Relaxed structures: Fm-3m NaCl(110) on P63mc GaN(11-20)

4 cells of NaCl(110) on 3 of GaN(11-20), with [001] along [1-100]; the film is strained by −0.7% and −1.0% in the plane and +0.8% along its normal. The learned potential PET-MAD placed the film on the substrate, for up to three pairs of terminations. DFT then relaxed up to 6 Å on each side of the interface, with the rest of the substrate held and the rest of the film rigid, and the same atoms of each slab alone.

The interface (40 Cl, 72 Ga, 72 N and 40 Na atoms), relaxed in r2SCAN+rVV10:
224
Lattice="0 5.512 0 -15.5482 0 0 0 0 51.2" pbc="T T F"
N -12.298 0.934 6.651
N -7.115 0.934 6.651
N -1.933 0.934 6.651
N -14.89 4.575 6.651
N -9.708 4.575 6.651
N -4.525 4.575 6.651
Ga -10.491 0.725 6.879
Ga -5.309 0.725 6.879
Ga -0.126 0.725 6.879
Ga -13.083 4.783 6.877
Ga -7.901 4.783 6.877
Ga -2.718 4.783 6.877
N -14.906 1.835 8.238
N -9.723 1.835 8.238
N -4.54 1.835 8.238
Ga -12.957 1.857 8.199
Ga -7.774 1.857 8.199
Ga -2.591 1.857 8.199
N -12.315 3.675 8.238
Ga -10.367 3.653 8.199
N -7.133 3.675 8.238
Ga -5.184 3.653 8.199
N -1.95 3.675 8.238
Ga -0.002 3.653 8.199
N -12.325 0.927 9.827
N -7.143 0.927 9.827
N -1.96 0.927 9.827
N -14.917 4.583 9.827
N -9.734 4.583 9.827
N -4.551 4.583 9.827
Ga -10.371 0.911 9.855
Ga -5.188 0.911 9.855
Ga -0.005 0.911 9.855
Ga -12.962 4.6 9.855
Ga -7.779 4.6 9.855
Ga -2.597 4.6 9.855
N -14.909 1.837 11.422
Ga -12.957 1.837 11.422
N -9.727 1.837 11.422
Ga -7.774 1.837 11.422
N -4.544 1.837 11.422
Ga -2.592 1.837 11.422
N -12.318 3.675 11.422
Ga -10.366 3.675 11.422
N -7.135 3.675 11.422
Ga -5.183 3.675 11.422
N -1.953 3.675 11.422
Ga 0 3.675 11.422
N -12.318 0.919 13.013
Ga -10.366 0.919 13.013
N -7.135 0.919 13.013
Ga -5.183 0.919 13.013
N -1.953 0.919 13.013
Ga 0 0.919 13.013
N -14.909 4.593 13.013
Ga -12.957 4.593 13.013
N -9.727 4.593 13.013
Ga -7.774 4.593 13.013
N -4.544 4.593 13.013
Ga -2.592 4.593 13.013
N -14.909 1.837 14.604
Ga -12.957 1.837 14.604
N -9.727 1.837 14.604
Ga -7.774 1.837 14.604
N -4.544 1.837 14.604
Ga -2.592 1.837 14.604
N -12.318 3.675 14.604
Ga -10.366 3.675 14.604
N -7.135 3.675 14.604
Ga -5.183 3.675 14.604
N -1.953 3.675 14.604
Ga 0 3.675 14.604
N -12.318 0.919 16.195
Ga -10.366 0.919 16.195
N -7.135 0.919 16.195
Ga -5.183 0.919 16.195
N -1.953 0.919 16.195
Ga 0 0.919 16.195
N -14.909 4.593 16.195
Ga -12.957 4.593 16.195
N -9.727 4.593 16.195
Ga -7.774 4.593 16.195
N -4.544 4.593 16.195
Ga -2.592 4.593 16.195
N -14.909 1.837 17.787
Ga -12.957 1.837 17.787
N -9.727 1.837 17.787
Ga -7.774 1.837 17.787
N -4.544 1.837 17.787
Ga -2.592 1.837 17.787
N -12.318 3.675 17.787
Ga -10.366 3.675 17.787
N -7.135 3.675 17.787
Ga -5.183 3.675 17.787
N -1.953 3.675 17.787
Ga 0 3.675 17.787
Ga -15.542 0.921 19.378
N -12.317 0.916 19.371
Ga -10.368 0.917 19.377
N -7.128 0.913 19.363
Ga -5.178 0.919 19.381
N -1.947 0.915 19.364
N -14.909 4.597 19.374
Ga -12.956 4.594 19.373
N -9.724 4.593 19.375
Ga -7.774 4.593 19.375
N -4.544 4.594 19.382
Ga -2.592 4.594 19.374
Ga -7.776 1.843 20.923
Ga -2.591 1.848 20.925
N -12.318 3.677 20.948
N -14.91 1.838 20.962
Ga -12.955 1.841 20.955
N -9.726 1.827 20.964
N -4.541 1.835 20.972
Ga -10.368 3.667 20.956
N -7.138 3.68 20.958
Ga -5.186 3.673 20.973
N -1.956 3.684 20.956
Ga -0.001 3.676 20.956
N -7.108 0.909 22.525
N -1.948 0.913 22.532
Ga -15.544 0.922 22.586
N -12.312 0.907 22.551
Ga -10.367 0.896 22.588
Ga -5.168 0.911 22.599
N -14.904 4.609 22.564
Ga -12.951 4.595 22.569
N -9.709 4.591 22.563
Ga -7.761 4.608 22.589
N -4.54 4.596 22.585
Ga -2.595 4.611 22.581
Ga -7.864 2.044 23.844
Ga -2.715 2.033 23.867
Ga -13.051 1.931 24.01
Ga -10.44 3.54 24
Ga -0.111 3.551 23.983
N -14.925 1.839 24.135
N -9.67 1.823 24.114
Ga -5.253 3.58 24.073
N -12.292 3.653 24.068
N -7.103 3.691 24.134
N -1.952 3.688 24.123
N -4.528 1.827 24.165
Cl -12.482 1.247 26.209
Na -12.606 4.106 26.256
Na -15.38 1.438 26.436
Na -9.761 1.407 26.418
Cl -9.787 4.219 26.396
Cl -4.704 4.274 26.431
Na -4.742 1.462 26.507
Cl -15.321 4.248 26.515
Cl -2.648 1.488 28.385
Na -2.659 4.24 28.374
Cl -6.683 1.49 28.476
Na -6.614 4.243 28.484
Cl -10.462 1.525 28.985
Cl -14.448 1.564 28.98
Na -10.411 4.282 29.002
Na -14.496 4.327 29.051
Na -4.662 1.501 30.512
Cl -4.652 4.257 30.523
Na -8.447 1.516 30.701
Na -0.919 1.53 30.686
Cl -12.445 4.288 30.744
Cl -8.426 4.272 30.701
Cl -0.94 4.285 30.707
Na -12.455 1.532 30.773
Cl -14.395 1.52 32.699
Cl -10.507 1.52 32.699
Cl -6.62 1.52 32.699
Cl -2.733 1.52 32.699
Na -14.395 4.276 32.699
Na -10.507 4.276 32.699
Na -6.62 4.276 32.699
Na -2.733 4.276 32.699
Na -12.451 1.52 34.678
Na -8.564 1.52 34.678
Na -4.677 1.52 34.678
Na -0.79 1.52 34.678
Cl -12.451 4.276 34.678
Cl -8.564 4.276 34.678
Cl -4.677 4.276 34.678
Cl -0.79 4.276 34.678
Cl -14.395 1.52 36.657
Cl -10.507 1.52 36.657
Cl -6.62 1.52 36.657
Cl -2.733 1.52 36.657
Na -14.395 4.276 36.657
Na -10.507 4.276 36.657
Na -6.62 4.276 36.657
Na -2.733 4.276 36.657
Na -12.451 1.52 38.636
Na -8.564 1.52 38.636
Na -4.677 1.52 38.636
Na -0.79 1.52 38.636
Cl -12.451 4.276 38.636
Cl -8.564 4.276 38.636
Cl -4.677 4.276 38.636
Cl -0.79 4.276 38.636
Cl -14.393 1.519 40.633
Cl -10.506 1.519 40.633
Cl -6.619 1.519 40.633
Cl -2.732 1.519 40.633
Na -14.398 4.276 40.584
Na -10.511 4.276 40.584
Na -6.624 4.276 40.584
Na -2.737 4.276 40.584
Cl -12.453 4.276 42.567
Cl -8.566 4.276 42.567
Cl -4.678 4.276 42.567
Cl -0.791 4.276 42.567
Na -12.445 1.521 42.663
Na -8.558 1.521 42.663
Na -4.67 1.521 42.663
Na -0.783 1.521 42.663
Na -14.4 4.278 44.4
Na -10.512 4.278 44.4
Na -6.625 4.278 44.4
Na -2.738 4.278 44.4
Cl -14.39 1.519 44.603
Cl -10.502 1.519 44.603
Cl -6.615 1.519 44.603
Cl -2.728 1.519 44.603

The strained slab of Fm-3m NaCl(110) alone (40 Cl and 40 Na atoms), relaxed in r2SCAN+rVV10:
80
Lattice="0 5.512 0 -15.5482 0 0 0 0 33.6" pbc="T T F"
Cl -14.357 1.532 6.9
Na -14.352 4.287 7.073
Cl -4.804 4.283 8.836
Na -12.465 1.534 8.909
Na -0.657 1.534 8.91
Cl -12.348 4.286 8.85
Cl -0.777 4.287 8.86
Na -4.793 1.53 9.008
Na -2.772 4.287 10.741
Cl -10.517 1.528 10.823
Cl -2.723 1.53 10.766
Na -14.377 4.287 10.823
Cl -14.371 1.531 10.886
Cl -6.646 1.53 10.889
Na -10.586 4.287 10.902
Na -6.536 4.288 10.904
Na -12.428 1.531 12.827
Na -8.589 1.531 12.787
Na -4.677 1.531 12.812
Na -0.801 1.532 12.823
Cl -12.473 4.286 12.847
Cl -8.569 4.287 12.778
Cl -4.644 4.285 12.838
Cl -0.809 4.286 12.794
Cl -14.397 1.531 14.797
Cl -10.51 1.531 14.797
Cl -6.623 1.531 14.797
Cl -2.736 1.531 14.797
Na -14.397 4.287 14.797
Na -10.51 4.287 14.797
Na -6.623 4.287 14.797
Na -2.736 4.287 14.797
Na -12.453 1.531 16.776
Na -8.566 1.531 16.776
Na -4.679 1.531 16.776
Na -0.792 1.531 16.776
Cl -12.453 4.287 16.776
Cl -8.566 4.287 16.776
Cl -4.679 4.287 16.776
Cl -0.792 4.287 16.776
Cl -14.397 1.531 18.755
Cl -10.51 1.531 18.755
Cl -6.623 1.531 18.755
Cl -2.736 1.531 18.755
Na -14.397 4.287 18.755
Na -10.51 4.287 18.755
Na -6.623 4.287 18.755
Na -2.736 4.287 18.755
Na -12.453 1.531 20.734
Na -8.566 1.531 20.734
Na -4.679 1.531 20.734
Na -0.792 1.531 20.734
Cl -12.453 4.287 20.734
Cl -8.566 4.287 20.734
Cl -4.679 4.287 20.734
Cl -0.792 4.287 20.734
Cl -14.396 1.531 22.73
Cl -10.508 1.531 22.73
Cl -6.622 1.531 22.73
Cl -2.734 1.531 22.73
Na -14.4 4.288 22.681
Na -10.513 4.288 22.681
Na -6.626 4.288 22.681
Na -2.739 4.288 22.681
Cl -12.455 4.287 24.665
Cl -8.568 4.287 24.665
Cl -4.681 4.287 24.665
Cl -0.794 4.287 24.665
Na -12.447 1.533 24.761
Na -8.56 1.533 24.761
Na -4.673 1.533 24.761
Na -0.786 1.533 24.761
Na -14.402 4.289 26.497
Na -10.515 4.289 26.497
Na -6.628 4.289 26.497
Na -2.741 4.289 26.497
Cl -14.392 1.53 26.7
Cl -10.505 1.53 26.7
Cl -6.618 1.53 26.7
Cl -2.731 1.53 26.7
